Relaxed structures from a DFT study of atomic H adsorbed on bare Cu(111)

They can include metastable forms and reference structures, such as a clean host or a free molecule. Learned potentials proposed many of the starting structures, and made any amorphous part.

A slab (Cu64H), relaxed in r2SCAN+rVV10 with the first 32 atoms held:
65
Lattice="10.07 0 0 -5.035 8.7209 0 0 0 23" pbc="T T F"
Cu 0 1.454 5
Cu 2.518 1.454 5
Cu 5.035 1.454 5
Cu 7.553 1.454 5
Cu -1.259 3.634 5
Cu 1.259 3.634 5
Cu 3.776 3.634 5
Cu 6.294 3.634 5
Cu -2.518 5.814 5
Cu 0 5.814 5
Cu 2.518 5.814 5
Cu 5.035 5.814 5
Cu -3.776 7.994 5
Cu -1.259 7.994 5
Cu 1.259 7.994 5
Cu 3.776 7.994 5
Cu 1.259 0.727 7.056
Cu 3.776 0.727 7.056
Cu 6.294 0.727 7.056
Cu 8.811 0.727 7.056
Cu 0 2.907 7.056
Cu 2.518 2.907 7.056
Cu 5.035 2.907 7.056
Cu 7.553 2.907 7.056
Cu -1.259 5.087 7.056
Cu 1.259 5.087 7.056
Cu 3.776 5.087 7.056
Cu 6.294 5.087 7.056
Cu -2.518 7.267 7.056
Cu 0 7.267 7.056
Cu 2.518 7.267 7.056
Cu 5.035 7.267 7.056
Cu 2.484 0.018 9.098
Cu 5.01 0.011 9.11
Cu 7.511 0.013 9.11
Cu 10.034 0.02 9.095
Cu 1.223 2.2 9.095
Cu 3.741 2.199 9.097
Cu 6.261 2.199 9.099
Cu 8.777 2.199 9.092
Cu -0.033 4.389 9.11
Cu 2.478 4.388 9.111
Cu 5.002 4.379 9.102
Cu 7.519 4.378 9.099
Cu -1.282 6.556 9.11
Cu 1.225 6.559 9.07
Cu 3.732 6.559 9.111
Cu 6.259 6.56 9.096
Cu -0.048 1.479 11.13
Cu 2.473 1.479 11.128
Cu 4.994 1.476 11.125
Cu 7.508 1.479 11.128
Cu 1.213 3.636 11.127
Cu -1.304 3.657 11.127
Cu 3.733 3.658 11.128
Cu 6.251 3.657 11.134
Cu -2.559 5.836 11.125
Cu 4.991 5.837 11.128
Cu -3.822 8.017 11.129
Cu -1.321 8.028 11.13
Cu 3.749 8.029 11.127
Cu -0.039 5.838 11.176
Cu 2.466 5.842 11.174
Cu 1.217 8.013 11.177
H 1.209 6.568 12.12

A slab (Cu64H), relaxed in rev-vdW-DF2 with the first 32 atoms held:
65
Lattice="10.204 0 0 -5.102 8.8369 0 0 0 23.3059" pbc="T T F"
Cu 0 1.473 5.066
Cu 2.551 1.473 5.066
Cu 5.102 1.473 5.066
Cu 7.653 1.473 5.066
Cu -1.276 3.682 5.066
Cu 1.276 3.682 5.066
Cu 3.826 3.682 5.066
Cu 6.378 3.682 5.066
Cu -2.551 5.891 5.066
Cu 0 5.891 5.066
Cu 2.551 5.891 5.066
Cu 5.102 5.891 5.066
Cu -3.826 8.1 5.066
Cu -1.276 8.1 5.066
Cu 1.276 8.1 5.066
Cu 3.826 8.1 5.066
Cu 1.276 0.737 7.15
Cu 3.826 0.737 7.15
Cu 6.378 0.737 7.15
Cu 8.928 0.737 7.15
Cu 0 2.946 7.15
Cu 2.551 2.946 7.15
Cu 5.102 2.946 7.15
Cu 7.653 2.946 7.15
Cu -1.276 5.155 7.15
Cu 1.276 5.155 7.15
Cu 3.826 5.155 7.15
Cu 6.378 5.155 7.15
Cu -2.551 7.364 7.15
Cu 0 7.364 7.15
Cu 2.552 7.364 7.15
Cu 5.102 7.364 7.15
Cu 2.539 0.006 9.235
Cu 5.075 0.017 9.209
Cu 7.607 0.009 9.237
Cu 10.175 0.019 9.214
Cu 1.244 2.224 9.214
Cu 3.797 2.224 9.216
Cu 6.352 2.226 9.217
Cu 8.902 2.224 9.209
Cu 2.521 4.432 9.217
Cu 5.074 4.434 9.221
Cu 7.626 4.432 9.218
Cu -0.031 4.454 9.238
Cu -1.304 6.642 9.209
Cu 1.249 6.643 9.206
Cu 3.799 6.647 9.217
Cu 6.35 6.645 9.216
Cu -0.035 1.493 11.279
Cu 2.517 1.493 11.275
Cu 5.069 1.51 11.265
Cu 7.621 1.495 11.276
Cu -1.311 3.699 11.276
Cu 1.241 3.701 11.275
Cu 3.793 3.7 11.28
Cu 6.346 3.7 11.286
Cu -2.6 5.901 11.265
Cu -0.035 5.908 11.322
Cu 2.534 5.901 11.267
Cu 5.069 5.911 11.28
Cu -3.861 8.12 11.275
Cu -1.311 8.121 11.328
Cu 1.243 8.123 11.322
Cu 3.793 8.121 11.274
H -0.026 7.379 12.245

A slab (Cu64H), relaxed in vdW-DF2 with the first 32 atoms held:
65
Lattice="10.6168 0 0 -5.3084 9.1944 0 0 0 24.2489" pbc="T T F"
Cu 0 1.533 5.271
Cu 2.655 1.533 5.271
Cu 5.308 1.533 5.271
Cu 7.963 1.533 5.271
Cu -1.327 3.831 5.271
Cu 1.327 3.831 5.271
Cu 3.981 3.831 5.271
Cu 6.636 3.831 5.271
Cu -2.655 6.13 5.271
Cu 0 6.13 5.271
Cu 2.655 6.13 5.271
Cu 5.308 6.13 5.271
Cu -3.981 8.428 5.271
Cu -1.327 8.428 5.271
Cu 1.327 8.428 5.271
Cu 3.981 8.428 5.271
Cu 1.327 0.766 7.439
Cu 3.981 0.766 7.439
Cu 6.636 0.766 7.439
Cu 9.289 0.766 7.439
Cu 0 3.065 7.439
Cu 2.655 3.065 7.439
Cu 5.308 3.065 7.439
Cu 7.963 3.065 7.439
Cu -1.327 5.363 7.439
Cu 1.327 5.363 7.439
Cu 3.981 5.363 7.439
Cu 6.636 5.363 7.439
Cu -2.655 7.662 7.439
Cu 0 7.662 7.439
Cu 2.655 7.662 7.439
Cu 5.308 7.662 7.439
Cu 5.29 0.014 9.582
Cu 7.916 0.001 9.617
Cu 10.595 0.016 9.582
Cu 1.302 2.309 9.582
Cu 3.958 2.311 9.587
Cu 6.62 2.313 9.588
Cu 9.27 2.31 9.577
Cu -0.025 4.637 9.617
Cu 2.631 4.604 9.586
Cu 5.288 4.609 9.591
Cu 7.942 4.603 9.588
Cu -1.349 6.905 9.582
Cu 1.308 6.907 9.578
Cu 3.964 6.913 9.586
Cu 6.613 6.91 9.587
Cu -2.651 9.192 9.612
Cu -0.022 1.545 11.741
Cu 2.63 1.546 11.738
Cu 7.944 1.548 11.74
Cu 5.286 1.576 11.722
Cu -1.35 3.84 11.74
Cu 1.303 3.844 11.737
Cu 3.96 3.842 11.746
Cu -2.703 6.127 11.722
Cu 2.662 6.125 11.722
Cu 5.288 6.143 11.746
Cu -4.005 8.442 11.738
Cu 3.958 8.442 11.737
Cu 6.618 3.841 11.752
Cu -0.023 6.123 11.805
Cu -1.366 8.45 11.813
Cu 1.321 8.451 11.805
H -0.017 7.672 12.646

A slab (Cu64H), relaxed in RPBE with the first 32 atoms held:
65
Lattice="10.3882 0 0 -5.1941 8.9965 0 0 0 23.7268" pbc="T T F"
Cu 0 1.5 5.158
Cu 2.598 1.5 5.158
Cu 5.194 1.5 5.158
Cu 7.792 1.5 5.158
Cu -1.299 3.749 5.158
Cu 1.299 3.749 5.158
Cu 3.895 3.749 5.158
Cu 6.493 3.749 5.158
Cu -2.598 5.998 5.158
Cu 0 5.998 5.158
Cu 2.598 5.998 5.158
Cu 5.194 5.998 5.158
Cu -3.895 8.247 5.158
Cu -1.299 8.247 5.158
Cu 1.299 8.247 5.158
Cu 3.895 8.247 5.158
Cu 1.299 0.75 7.279
Cu 3.895 0.75 7.279
Cu 6.493 0.75 7.279
Cu 9.089 0.75 7.279
Cu 0 2.999 7.279
Cu 2.598 2.999 7.279
Cu 5.194 2.999 7.279
Cu 7.792 2.999 7.279
Cu -1.299 5.248 7.279
Cu 1.299 5.248 7.279
Cu 3.895 5.248 7.279
Cu 6.493 5.248 7.279
Cu -2.598 7.497 7.279
Cu 0 7.497 7.279
Cu 2.598 7.497 7.279
Cu 5.194 7.497 7.279
Cu 2.583 0.008 9.401
Cu 5.163 0.021 9.371
Cu 7.738 0.01 9.404
Cu 10.355 0.022 9.378
Cu 1.263 2.267 9.378
Cu 3.862 2.267 9.38
Cu 6.463 2.269 9.381
Cu 9.059 2.267 9.373
Cu -0.036 4.539 9.404
Cu 2.562 4.514 9.381
Cu 5.162 4.517 9.385
Cu 7.76 4.514 9.381
Cu -1.332 6.763 9.371
Cu 1.269 6.765 9.369
Cu 3.864 6.769 9.381
Cu 6.46 6.768 9.38
Cu -0.042 1.524 11.475
Cu 2.556 1.523 11.472
Cu 5.154 1.543 11.46
Cu 7.751 1.525 11.472
Cu -1.341 3.77 11.472
Cu 1.256 3.773 11.471
Cu 3.855 3.771 11.476
Cu 6.454 3.771 11.482
Cu -2.655 6.01 11.46
Cu -0.043 6.024 11.525
Cu 2.575 6.01 11.462
Cu 5.154 6.022 11.476
Cu -3.937 8.27 11.472
Cu -1.337 8.269 11.531
Cu 1.254 8.271 11.525
Cu 3.853 8.271 11.471
H -0.033 7.516 12.437
